Relaxed surfaces of SiV2ZnFe4 (P4/mmm)

Miller indices refer to the conventional cell with roughly a = 4.0 Å, c = 5.6 Å. A slab's termination, or an adsorbate's site, needn't be the most stable one. Unless it was free, the lattice is the bulk crystal's, which may come from another functional.

A (100) slab (12 Fe, 3 Si, 6 V and 3 Zn atoms), relaxed in r2SCAN with the first 8 atoms held:
24
Lattice="4.0572 0 0 0 5.6678 0 0 0 24.7029" pbc="T T F"
Si 0 0 11.337
Fe 2.029 1.384 11.337
V 0 2.834 11.337
Fe 2.029 4.284 11.337
V 2.029 0 13.366
Fe 0 1.384 13.366
Zn 2.029 2.834 13.366
Fe 0 4.284 13.366
Fe 2.029 1.363 7.205
Fe 2.029 4.304 7.206
Si 0 0 7.32
V 0 2.835 7.413
V 2.029 0 9.304
Fe 0 1.391 9.313
Zn 2.029 2.834 9.296
Fe 0 4.276 9.313
Si 0 0 15.365
Fe 2.029 1.397 15.404
V 0 2.834 15.414
Fe 2.029 4.27 15.404
V 2.029 5.667 17.253
Fe 0 1.414 17.463
Zn 2.029 2.834 17.518
Fe 0 4.255 17.462

A (112) slab (24 Fe, 6 Si, 12 V and 6 Zn atoms), relaxed in r2SCAN:
48
Lattice="5.7377 0 0 0 8.0651 0 0 0 24.6879" pbc="T T F"
Zn 2.869 1.931 7.16
Fe 1.44 7.925 7.191
Fe 4.298 7.925 7.191
V 0 2.054 7.382
Fe 1.457 3.985 7.356
Fe 4.281 3.985 7.356
Si 2.869 5.947 7.354
V 0 5.99 7.386
Fe 1.449 2.016 9.294
Fe 4.289 2.016 9.294
Fe 1.406 5.998 9.301
Fe 4.331 5.998 9.301
Zn 0 8.048 9.307
V 2.869 8.026 9.299
Si 0 4 9.377
V 2.869 4.006 9.367
V 0 1.943 11.34
Fe 1.438 3.934 11.325
Fe 4.3 3.934 11.325
V 0 5.985 11.349
Zn 2.869 5.982 11.334
Fe 1.442 8.029 11.341
Fe 4.295 8.029 11.341
Si 2.869 1.944 11.351
Fe 1.427 1.88 13.347
Fe 4.311 1.88 13.347
V 2.869 3.923 13.339
Si 0 7.964 13.337
V 2.869 7.965 13.348
Zn 0 3.926 13.354
Fe 1.431 5.974 13.363
Fe 4.307 5.974 13.363
V 0 5.902 15.321
Si 2.869 5.908 15.311
V 0 1.883 15.389
Zn 2.869 1.86 15.381
Fe 1.462 3.91 15.387
Fe 4.275 3.91 15.387
Fe 1.42 7.892 15.394
Fe 4.317 7.892 15.394
V 2.869 3.918 17.302
Si 0 3.961 17.334
Fe 1.412 5.924 17.332
Fe 4.326 5.924 17.332
V 2.869 7.854 17.306
Fe 1.429 1.983 17.497
Fe 4.309 1.983 17.497
Zn 0 7.977 17.529

A (001) slab (8 Fe, 2 Si, 4 V and 2 Zn atoms, net moment 4.9 μB), relaxed in r2SCAN with the first 8 atoms held:
16
Lattice="4.0572 0 0 0 4.0572 0 0 0 24.4454" pbc="T T F"
Fe 2.029 0 10.047
Fe 0 2.029 10.047
V 0 0 11.498
Zn 2.029 2.029 11.498
Fe 2.029 0 12.948
Fe 0 2.029 12.948
Si 0 0 14.332
V 2.029 2.029 14.332
Fe 2.029 0 7.207
Fe 0 2.029 7.207
V 2.029 2.029 8.648
Si 0 0 8.683
Fe 2.029 0 15.771
Fe 0 2.029 15.771
V 0 0 17.098
Zn 2.029 2.029 17.219

A (111) slab (40 Fe, 10 Si, 20 V and 10 Zn atoms), relaxed in r2SCAN:
80
Lattice="5.7377 0 0 0 12.705 0 0 0 27.3582" pbc="T T F"
Si 2.869 11.469 7.496
V 0 11.568 7.454
Fe 1.564 3.309 7.945
Fe 4.173 3.309 7.945
Fe 1.393 9.591 7.93
Fe 4.345 9.591 7.93
Zn 0 1.352 8.431
Zn 2.869 7.589 8.415
V 2.869 1.291 8.556
V 0 7.662 8.612
Fe 1.468 5.591 9.077
Fe 4.269 5.591 9.077
Fe 1.368 12.065 9.216
Fe 4.369 12.065 9.216
V 0 3.764 9.896
Si 0 10.178 9.887
V 2.869 10.16 9.885
Si 2.869 3.775 9.993
Fe 1.433 8.246 10.411
Fe 4.305 8.246 10.411
Fe 1.443 1.868 10.462
Fe 4.295 1.868 10.462
Zn 0 6.285 11.066
V 2.869 6.308 11.075
Zn 2.869 12.647 11.155
V 0 12.675 11.174
Fe 1.414 4.353 11.772
Fe 4.323 4.353 11.772
Fe 1.44 10.703 11.75
Fe 4.297 10.703 11.75
Si 0 2.47 12.434
V 2.869 2.464 12.432
V 0 8.812 12.378
Si 2.869 8.813 12.38
Fe 1.439 6.932 13.011
Fe 4.299 6.932 13.011
Fe 1.434 0.6 13.082
Fe 4.304 0.6 13.082
V 0 4.994 13.679
Zn 2.869 4.994 13.679
Zn 0 11.347 13.679
V 2.869 11.347 13.679
Fe 1.439 3.056 14.348
Fe 4.299 3.056 14.348
Fe 1.434 9.388 14.276
Fe 4.304 9.388 14.276
Si 0 7.518 14.924
V 2.869 7.524 14.927
V 0 1.176 14.98
Si 2.869 1.175 14.978
Fe 1.414 5.635 15.586
Fe 4.323 5.635 15.586
Fe 1.44 11.99 15.608
Fe 4.297 11.99 15.608
V 0 10.018 16.185
Zn 2.869 10.046 16.204
Zn 0 3.703 16.292
V 2.869 3.68 16.283
Fe 1.433 1.742 16.948
Fe 4.305 1.742 16.948
Fe 1.443 8.12 16.896
Fe 4.295 8.12 16.896
Si 2.869 6.213 17.365
V 0 6.224 17.462
Si 0 12.516 17.471
V 2.869 12.533 17.473
Fe 1.368 10.628 18.142
Fe 4.37 10.628 18.142
Fe 1.469 4.397 18.281
Fe 4.269 4.397 18.281
V 0 2.326 18.746
V 2.869 8.697 18.802
Zn 2.869 2.398 18.943
Zn 0 8.636 18.927
Fe 1.392 0.397 19.428
Fe 4.345 0.397 19.428
Fe 1.565 6.679 19.413
Fe 4.173 6.679 19.413
V 0 11.126 19.905
Si 2.869 11.224 19.863

A (113) slab (28 Fe, 7 Si, 14 V and 7 Zn atoms, net moment 4.5 μB), relaxed in r2SCAN with the first 20 atoms held:
56
Lattice="5.7377 0 0 2.8689 10.3052 0 0 0 25.1828" pbc="T T F"
Fe 4.303 6.672 10.858
Fe 7.172 6.672 10.858
Si 2.869 8.631 11.225
V 5.738 8.631 11.225
Fe 1.434 0.284 11.591
Fe 4.303 0.284 11.591
V 2.869 2.28 12.014
Zn 5.738 2.28 12.014
Fe 1.434 4.276 12.436
Fe 4.303 4.276 12.436
V 2.869 6.235 12.803
Si 5.738 6.235 12.803
Fe 4.303 8.194 13.169
Fe 7.172 8.194 13.169
V 2.869 10.189 13.591
Zn 5.738 10.189 13.591
Fe 1.434 1.88 14.014
Fe 4.303 1.88 14.014
Si 2.869 3.839 14.38
V 5.738 3.839 14.38
Zn 2.869 9.34 7.241
V 5.738 9.37 7.321
Fe 1.445 1.01 7.7
Fe 4.293 1.01 7.7
V 2.869 3.011 8.135
Si 5.738 2.966 8.075
Fe 1.434 4.973 8.338
Fe 4.304 4.973 8.338
Zn 5.738 6.998 8.76
V 2.869 7.082 8.962
Fe 4.315 9.031 9.243
Fe 7.161 9.031 9.243
Si 2.869 0.703 9.695
V 5.738 0.702 9.673
Fe 1.455 2.674 10.013
Fe 4.282 2.674 10.013
Zn 2.869 4.681 10.429
V 5.738 4.666 10.421
Fe 4.304 5.773 14.818
Fe 7.172 5.773 14.818
Zn 2.869 7.785 15.182
V 5.738 7.807 15.195
Fe 4.273 9.8 15.601
Fe 7.202 9.8 15.601
V 2.869 1.445 15.867
Si 5.738 1.478 15.883
Fe 1.431 3.42 16.438
Fe 4.307 3.42 16.438
V 2.869 5.405 16.712
Zn 5.738 5.458 16.907
Fe 4.339 7.56 17.286
Fe 7.136 7.56 17.286
V 2.869 9.493 17.491
Si 5.738 9.6 17.547
Fe 1.449 1.356 17.834
Fe 4.288 1.356 17.834

A (101) slab (16 Fe, 4 Si, 8 V and 4 Zn atoms, net moment 0.5 μB), relaxed in r2SCAN with the first 12 atoms held:
32
Lattice="4.0572 0 0 0 6.9703 0 0 0 26.9508" pbc="T T F"
Fe 2.029 1.122 11.423
Fe 0 4.553 11.384
Si 0 2.247 12.229
Zn 2.029 5.732 12.229
Fe 2.029 3.372 13.034
Fe 0 6.912 13.073
V 2.029 1.066 13.878
V 0 4.552 13.878
Fe 0 2.192 14.684
Fe 2.029 5.731 14.722
Zn 2.029 3.371 15.528
Si 0 6.856 15.528
V 0 2.433 7.407
V 2.029 5.752 7.408
Fe 0 6.853 8.125
Fe 2.029 3.463 8.207
Zn 2.029 1.124 8.849
Si 0 4.617 8.942
Fe 0 2.306 9.724
Fe 2.029 5.761 9.712
V 2.029 3.422 10.633
V 0 6.922 10.605
Fe 0 4.554 16.337
Fe 2.029 0.992 16.36
V 0 2.189 17.139
V 2.029 5.677 17.14
Fe 2.029 3.319 18.102
Fe 0 6.795 18.135
Si 0 4.512 18.704
Zn 2.029 1.013 18.884
Fe 0 2.252 19.498
Fe 2.029 5.599 19.499

A (110) slab (16 Fe, 4 Si, 8 V and 4 Zn atoms, net moment 0.1 μB), relaxed in r2SCAN with the first 16 atoms held:
32
Lattice="5.7377 0 0 0 5.6678 0 0 0 24.601" pbc="T T F"
Si 0 0 10.149
V 2.869 0 10.149
V 0 2.834 10.149
Zn 2.869 2.834 10.149
Fe 1.434 1.384 11.583
Fe 4.303 1.384 11.583
Fe 1.434 4.284 11.583
Fe 4.303 4.284 11.583
V 0 0 13.018
Si 2.869 0 13.018
Zn 0 2.834 13.018
V 2.869 2.834 13.018
Fe 1.434 1.384 14.452
Fe 4.303 1.384 14.452
Fe 1.434 4.284 14.452
Fe 4.303 4.284 14.452
Zn 0 2.827 7.217
V 2.869 2.745 7.323
V 0 5.581 7.339
Si 2.869 5.648 7.389
Fe 1.425 1.425 8.671
Fe 4.313 1.425 8.671
Fe 1.396 4.299 8.683
Fe 4.342 4.299 8.683
Si 0 0.001 15.793
V 0 2.836 15.846
V 2.869 0.002 15.884
Zn 2.869 2.835 15.949
Fe 1.27 1.39 17.375
Fe 4.468 1.39 17.375
Fe 1.271 4.284 17.374
Fe 4.466 4.284 17.374

A (103) slab (48 Fe, 12 Si, 24 V and 12 Zn atoms), relaxed in r2SCAN:
96
Lattice="8.1143 0 0 0 13.4265 0 0 0 24.8361" pbc="T T F"
Si 0.022 5.744 7.328
Zn 2.017 12.629 7.259
Fe 4.061 6.292 7.413
Fe 8.104 8.126 7.669
Fe 6.091 1.382 7.789
Fe 2.006 1.568 7.856
V 6.164 4.156 8.11
V 1.944 4.104 8.152
V 0.019 10.862 8.196
V 4.052 10.902 8.159
Fe 1.956 6.594 8.492
Fe 6.18 6.622 8.482
Fe 8.055 13.341 8.532
Fe 4.102 13.369 8.518
Zn 2.07 9.046 8.833
Zn 6.043 9.094 8.808
Si 4.042 2.373 8.916
Si 0.001 2.307 8.996
Fe 4.048 4.834 9.244
Fe 6.076 11.592 9.328
Fe 2.036 11.502 9.428
Fe 0.009 4.699 9.454
V 4.064 7.32 9.811
V 2.021 0.519 9.901
V 0.004 7.243 9.897
V 6.083 0.546 9.966
Fe 2.037 2.996 10.233
Fe 6.069 2.997 10.192
Fe 8.111 9.726 10.25
Fe 4.066 9.768 10.255
Zn 2.05 5.442 10.702
Zn 6.067 5.441 10.697
Si 8.106 12.132 10.761
Si 4.061 12.177 10.752
Fe 0.004 1.115 11.131
Fe 4.044 1.183 11.084
Fe 2.054 7.901 11.143
Fe 6.07 7.915 11.109
V 4.059 3.599 11.526
V 8.107 3.55 11.585
V 2.028 10.287 11.586
V 6.09 10.307 11.565
Fe 0.001 6.024 12.023
Fe 4.06 6.094 11.989
Fe 2.023 12.709 11.977
Fe 6.087 12.724 11.995
Zn 2.024 1.736 12.422
Zn 6.081 1.764 12.415
Si 0.005 8.434 12.414
Si 4.062 8.493 12.423
Fe 2.029 4.203 12.842
Fe 0.003 10.833 12.848
Fe 4.058 10.902 12.814
Fe 6.08 4.217 12.86
V 2.032 6.619 13.272
V 6.085 6.639 13.251
V 0.002 13.328 13.31
V 4.05 13.376 13.252
Fe 4.061 2.385 13.706
Fe 2.013 9.011 13.728
Fe 6.111 9.026 13.694
Fe 8.101 2.317 13.753
Si 0.004 4.749 14.085
Si 4.049 4.795 14.076
Zn 2.01 11.485 14.14
Zn 6.107 11.485 14.135
Fe 2.012 0.503 14.645
Fe 6.094 0.504 14.604
Fe 0.009 7.159 14.582
Fe 4.053 7.2 14.586
V 2.026 2.954 14.871
V 6.078 2.981 14.936
V 4.061 9.683 14.94
V 0.007 9.607 15.025
Fe 6.093 5.424 15.408
Fe 4.066 12.228 15.383
Fe 2.019 5.334 15.509
Fe 8.105 12.093 15.592
Si 4.058 1.193 15.841
Si 8.1 1.127 15.921
Zn 1.986 7.833 16.029
Zn 6.127 7.88 16.004
Fe 0.045 3.558 16.319
Fe 3.998 3.585 16.305
Fe 6.013 10.333 16.345
Fe 2.123 10.305 16.355
V 4.076 6.065 16.64
V 8.109 6.024 16.678
V 2.107 12.771 16.727
V 6.002 12.823 16.684
Fe 6.064 1.932 16.981
Fe 2.034 2.118 17.048
Fe 4.047 8.8 17.168
Fe 0.003 10.635 17.424
Si 4.079 11.182 17.509
Zn 6.074 4.297 17.578

A (210) slab (24 Fe, 6 Si, 12 V and 6 Zn atoms, net moment 1.1 μB), relaxed in r2SCAN with the first 16 atoms held:
48
Lattice="5.6678 0 0 0 9.0721 0 0 0 24.5393" pbc="T T F"
Fe 1.384 2.722 10.909
Fe 4.284 2.722 10.909
Si 0 7.258 10.909
V 2.834 7.258 10.909
V 0 0.907 11.816
Zn 2.834 0.907 11.816
Fe 1.384 5.443 11.816
Fe 4.284 5.443 11.816
Si 0 3.629 12.723
V 2.834 3.629 12.723
Fe 1.384 8.165 12.723
Fe 4.284 8.165 12.723
Fe 1.384 1.814 13.63
Fe 4.284 1.814 13.63
V 0 6.35 13.63
Zn 2.834 6.35 13.63
Fe 1.379 1.135 7.305
Fe 4.242 1.086 7.273
V 2.704 5.464 7.332
Si 5.606 5.44 7.431
Zn 2.839 8.188 8.042
Fe 4.322 3.502 8.112
Fe 1.406 3.598 8.091
V 5.666 8.21 8.235
V 2.838 1.788 9.13
Fe 1.436 6.366 9.057
Fe 4.276 6.405 9.109
Si 0.004 1.806 9.182
Zn 2.849 4.524 9.98
V 5.654 4.532 10.032
Fe 1.382 9.033 9.962
Fe 4.283 9.054 9.969
Si 0.011 0.005 14.535
V 2.809 0.011 14.544
Fe 1.392 4.541 14.529
Fe 4.264 4.551 14.56
V 0.001 2.723 15.394
Zn 2.83 2.716 15.418
Fe 1.377 7.279 15.466
Fe 4.264 7.271 15.475
Si 0.042 5.44 16.312
V 2.882 5.394 16.291
Fe 4.254 0.932 16.48
Fe 1.4 0.999 16.489
Fe 4.322 3.601 17.227
V 5.46 8.094 17.169
Fe 1.333 3.512 17.277
Zn 2.753 8.12 17.275

A (201) slab (24 Fe, 6 Si, 12 V and 6 Zn atoms, net moment 3.2 μB), relaxed in r2SCAN with the first 18 atoms held:
48
Lattice="4.0572 0 0 0 12.0398 0 0 0 26.0196" pbc="T T F"
Fe 2.029 2.666 11.1
Fe 0 8.686 11.1
Si 0 3.969 11.566
V 2.029 9.989 11.566
Fe 2.029 5.272 12.032
Fe 0 11.292 12.032
Zn 2.029 0.617 12.521
V 0 6.637 12.521
Fe 0 1.983 13.01
Fe 2.029 8.003 13.01
V 2.029 3.286 13.476
Si 0 9.305 13.476
Fe 0 4.588 13.942
Fe 2.029 10.608 13.942
Zn 2.029 5.954 14.431
V 0 11.974 14.431
Fe 2.029 1.299 14.92
Fe 0 7.319 14.92
Fe 2.029 4.189 7.419
Si 0 5.522 7.834
V 2.029 11.238 7.943
Fe 2.029 6.788 8.157
Fe 0 0.594 8.271
Zn 2.029 1.976 8.644
V 0 8.087 8.802
Fe 0 3.373 9.02
Fe 2.029 9.362 9.231
Si 0 10.608 9.638
V 2.029 4.719 9.695
Fe 2.029 11.967 10.09
Fe 0 5.999 10.156
V 0 1.301 10.621
Zn 2.029 7.331 10.633
V 2.029 8.618 15.343
Si 0 2.617 15.353
Fe 2.029 3.896 15.864
Fe 0 9.959 15.895
V 0 5.214 16.344
Zn 2.029 11.323 16.438
Fe 0 0.693 16.796
Fe 2.029 6.599 16.97
V 2.029 1.935 17.142
Si 0 7.923 17.204
Fe 0 3.205 17.839
Fe 2.029 9.155 17.758
V 0 10.489 18.11
Zn 2.029 4.481 18.346
Fe 0 5.906 18.592

A (312) slab (36 Fe, 9 Si, 18 V and 9 Zn atoms), relaxed in r2SCAN:
72
Lattice="8.0651 0 0 -0.0988 9.8973 0 0 0 23.9378" pbc="T T F"
Fe 4.004 4.114 7.217
Fe 0.077 4 7.254
Zn 7.981 6.441 7.279
V 0.039 1.471 7.44
V 3.954 1.507 7.429
Fe -0.019 8.927 7.382
Fe 3.89 8.905 7.393
Si 3.943 6.49 7.464
Zn 6.06 0.042 8.348
Fe 6.097 2.556 8.34
Fe 1.998 2.491 8.38
Fe 1.911 7.497 8.355
Fe 5.949 7.46 8.376
Si 2.029 0.016 8.51
V 1.959 4.976 8.487
V 5.993 4.961 8.466
Fe 4.036 0.827 9.59
Fe 0.015 0.877 9.596
Zn 4.028 3.316 9.615
Si -0.015 3.331 9.654
Fe 4.049 5.795 9.699
Fe 8.006 5.79 9.654
V -0.062 8.247 9.672
V 3.982 8.241 9.695
V 2.042 1.695 10.81
V 6.067 1.693 10.781
Fe 1.988 4.154 10.782
Fe 6.06 4.189 10.76
Zn 1.988 6.647 10.799
Si 6.03 6.642 10.818
Fe 1.995 9.133 10.811
Fe 5.965 9.097 10.785
Fe 0.047 2.529 11.934
Fe 4.029 2.487 11.948
Zn 0.049 0.041 11.969
Si 4.082 0.041 11.969
V 0 4.989 11.969
V 4.033 4.989 11.969
Fe -0.047 7.45 12.003
Fe 4.036 7.492 11.989
Fe 6.07 0.845 13.126
Si 2.035 3.337 13.119
Zn 6.077 3.332 13.138
V 6.023 8.284 13.127
Fe 2.1 0.882 13.152
Fe 2.005 5.789 13.177
Fe 6.077 5.825 13.156
V 1.998 8.285 13.156
V 4.083 1.738 14.242
Fe 4.016 4.183 14.238
V 0.062 1.732 14.265
Fe 0.059 4.189 14.284
Si 0.015 6.648 14.283
Zn 4.037 6.663 14.322
Fe -0.015 9.101 14.341
Fe 4.029 9.152 14.347
Si 6.135 0.066 15.427
V 2.072 5.017 15.472
V 6.106 5.003 15.45
Zn 2.104 0.04 15.59
Fe 2.116 2.519 15.562
Fe 6.154 2.482 15.582
Fe 1.968 7.423 15.597
Fe 6.067 7.487 15.558
Fe 4.175 1.074 16.545
Si 4.122 3.489 16.473
V -0.039 8.508 16.497
V 4.111 8.472 16.508
Fe 0.019 1.052 16.555
Zn 0.084 3.537 16.658
Fe 4.061 5.864 16.72
Fe 7.987 5.979 16.683
